Relaxed point defects in Pb2SeO (Pnma)

Each is one defect in a periodic cell, named by the atoms that it adds and removes. Nearby atoms may have rearranged, and its site needn't be the most stable one. Unless it was free, the lattice is the bulk crystal's, which may come from another functional.

One interstitial H atom (HO16Pb32Se16, charge +1), loosely relaxed in r2SCAN:
65
Lattice="-8.483 -8.1707 0 8.483 -8.1707 0 0 -8.1707 11.5261" pbc="T T T"
Pb -6.802 -9.636 0.109
Pb 1.575 -13.04 0.301
Pb 1.481 -9.149 0.333
Pb 1.499 -5.241 0.317
O 0.32 -11.182 1.046
O 0.281 -7.169 1.05
O 0.361 -3.172 0.992
H 1.049 -15.685 1.349
O 0.313 -15.065 1.283
Se -2.503 -13.285 1.983
Se -2.534 -9.173 1.997
Se 6.053 -9.159 2.001
Se -2.489 -5.082 1.988
Pb -4.507 -11.266 2.544
Pb 4.006 -11.186 2.549
Pb -4.532 -7.129 2.553
Pb 3.972 -7.148 2.556
Pb -0.303 -11.203 3.22
Pb -0.306 -7.141 3.226
Pb -0.27 -3.047 3.17
Pb -0.387 -15.206 3.518
Se 1.676 -17.269 3.695
Se 1.731 -13.23 3.825
Se 1.745 -9.183 3.782
Se 1.762 -5.109 3.752
O -3.921 -15.311 4.727
O -3.947 -11.203 4.714
O 4.571 -11.237 4.72
O -3.914 -7.139 4.717
Pb -2.755 -17.36 5.424
Pb 5.74 -13.26 5.41
Pb -2.789 -13.243 5.43
Pb -2.763 -9.184 5.402
Pb 2.771 -15.304 6.117
Pb -5.759 -11.208 6.093
Pb 2.753 -11.245 6.095
Pb 2.741 -7.15 6.095
O 3.924 -17.362 6.803
O 3.948 -13.285 6.819
O -4.601 -13.236 6.799
O 3.92 -9.18 6.796
Se -1.798 -15.316 7.748
Se -1.752 -19.416 7.769
Se 6.715 -15.329 7.827
Se -1.744 -11.233 7.77
Pb 0.328 -21.447 8.344
Pb 0.276 -17.36 8.318
Pb 0.261 -13.301 8.31
Pb 0.299 -9.193 8.301
Pb -3.918 -17.337 8.935
Pb 4.548 -17.379 8.96
Pb -3.978 -13.281 8.958
Pb 4.607 -13.319 8.962
Se 2.447 -19.39 9.5
Se 2.501 -15.336 9.492
Se 2.482 -11.274 9.488
Se -5.997 -15.321 9.562
O -0.268 -21.426 10.517
O -0.334 -17.347 10.479
O -0.333 -13.335 10.474
O -0.235 -9.219 10.504
Pb -1.502 -19.397 11.189
Pb 7.085 -15.357 11.171
Pb -1.54 -15.349 11.191
Pb -1.485 -11.307 11.17

One interstitial H atom (HO16Pb32Se16, charge -1), loosely relaxed in r2SCAN:
65
Lattice="-8.483 -8.1707 0 8.483 -8.1707 0 0 -8.1707 11.5261" pbc="T T T"
Pb 1.491 -13.335 0.339
Pb 1.49 -9.206 0.297
Pb -6.988 -9.137 0.338
Pb 1.49 -5.096 0.3
O 0.407 -15.322 0.938
O 0.313 -11.235 1.033
O 0.336 -7.152 1.026
O 0.315 -3.066 1.032
Se -2.492 -13.272 2.01
Se -2.483 -9.222 1.99
Se 5.988 -9.207 2.012
Se -2.472 -5.076 1.995
Pb -4.519 -11.27 2.52
Pb 3.961 -11.208 2.527
Pb -4.498 -7.148 2.517
Pb 3.971 -7.153 2.555
Pb -0.283 -11.255 3.186
Pb -0.278 -7.152 3.181
Pb -0.278 -3.048 3.186
Pb -0.183 -15.328 3.569
Se 1.827 -13.277 3.714
Se -6.639 -9.196 3.69
Se 1.75 -9.184 3.741
Se 1.75 -5.116 3.739
O -3.928 -15.319 4.732
O -3.918 -11.265 4.697
O 4.564 -11.207 4.702
O -3.871 -7.15 4.652
Pb -2.76 -17.352 5.442
Pb -2.761 -13.287 5.436
Pb 5.721 -13.278 5.384
Pb -2.762 -9.188 5.381
H 0.196 -15.363 5.651
Pb 2.725 -15.321 6.073
Pb -5.735 -11.233 6.083
Pb 2.747 -11.237 6.088
Pb 2.74 -7.149 6.107
O -4.581 -13.265 6.808
O 3.931 -13.219 6.78
O -4.554 -9.249 6.774
O 3.9 -9.2 6.81
Se 6.687 -15.323 7.74
Se -1.766 -11.245 7.749
Se -1.766 -19.392 7.754
Se -1.964 -15.319 7.938
Pb 0.268 -21.435 8.316
Pb 0.227 -17.308 8.28
Pb 0.227 -13.326 8.284
Pb 0.266 -9.204 8.316
Pb 4.524 -17.367 8.931
Pb 4.525 -13.269 8.935
Pb -3.996 -17.386 8.986
Pb -3.993 -13.245 8.984
Se 2.398 -19.347 9.44
Se 2.398 -11.293 9.442
Se -5.996 -15.313 9.481
Se 2.466 -15.319 9.473
O -0.328 -21.427 10.469
O -0.336 -17.347 10.474
O -0.335 -13.292 10.474
O -0.328 -9.215 10.47
Pb -1.488 -19.41 11.175
Pb -1.505 -15.322 11.198
Pb -1.488 -11.23 11.176
Pb 7.024 -15.321 11.263

One interstitial H atom (HO16Pb32Se16, atomic moments summing to 0.7 μB), loosely relaxed in r2SCAN:
65
Lattice="-8.483 -8.1707 0 8.483 -8.1707 0 0 -8.1707 11.5261" pbc="T T T"
Pb 1.52 -13.276 0.297
Pb -6.962 -9.197 0.295
Pb 1.507 -9.201 0.325
Pb 1.505 -5.1 0.325
O 0.396 -15.322 0.893
O 0.329 -11.229 1.033
O 0.342 -7.151 1.032
O 0.328 -3.074 1.034
Se -2.453 -9.189 2.015
Se -2.458 -5.116 2.016
Se -2.392 -13.34 2.1
Se 6.091 -9.139 2.099
Pb -4.471 -11.271 2.564
Pb 4.011 -11.211 2.565
Pb -4.514 -7.154 2.56
Pb 3.954 -7.151 2.587
Pb -0.179 -15.319 3.181
Pb -0.261 -11.232 3.195
Pb -0.252 -7.15 3.198
Pb -0.262 -3.079 3.197
Se 1.793 -13.284 3.726
Se -6.695 -9.191 3.73
Se 1.801 -9.188 3.741
Se 1.799 -5.115 3.741
O 4.585 -11.253 4.721
O -3.898 -11.217 4.721
O -3.903 -7.153 4.717
O -3.927 -15.322 4.754
H -0.973 -15.312 5.08
Pb -2.736 -13.33 5.449
Pb 5.744 -13.276 5.419
Pb -2.737 -9.198 5.421
Pb -2.736 -17.314 5.453
Pb 2.766 -15.321 6.096
Pb -5.702 -11.252 6.102
Pb 2.78 -11.219 6.102
Pb 2.733 -7.15 6.123
O 3.929 -17.356 6.793
O -4.585 -13.296 6.825
O 3.929 -13.286 6.792
O 3.898 -9.177 6.825
Se -1.775 -19.398 7.778
Se 6.712 -15.319 7.783
Se -1.778 -11.243 7.781
Se -1.852 -15.317 7.899
Pb 0.27 -21.426 8.3
Pb 0.275 -17.362 8.318
Pb 0.275 -13.274 8.317
Pb 0.27 -9.214 8.301
Pb -3.975 -17.374 8.981
Pb 4.531 -17.36 8.955
Pb -3.972 -13.265 8.979
Pb 4.53 -13.27 8.954
Se 2.462 -19.381 9.481
Se -6.017 -15.317 9.496
Se 2.479 -15.315 9.502
Se 2.454 -11.262 9.479
O -0.314 -21.423 10.466
O -0.318 -17.375 10.487
O -0.319 -13.267 10.486
O -0.316 -9.218 10.467
Pb -1.48 -19.406 11.184
Pb -1.487 -15.32 11.197
Pb 7.011 -15.319 11.167
Pb -1.478 -11.235 11.183
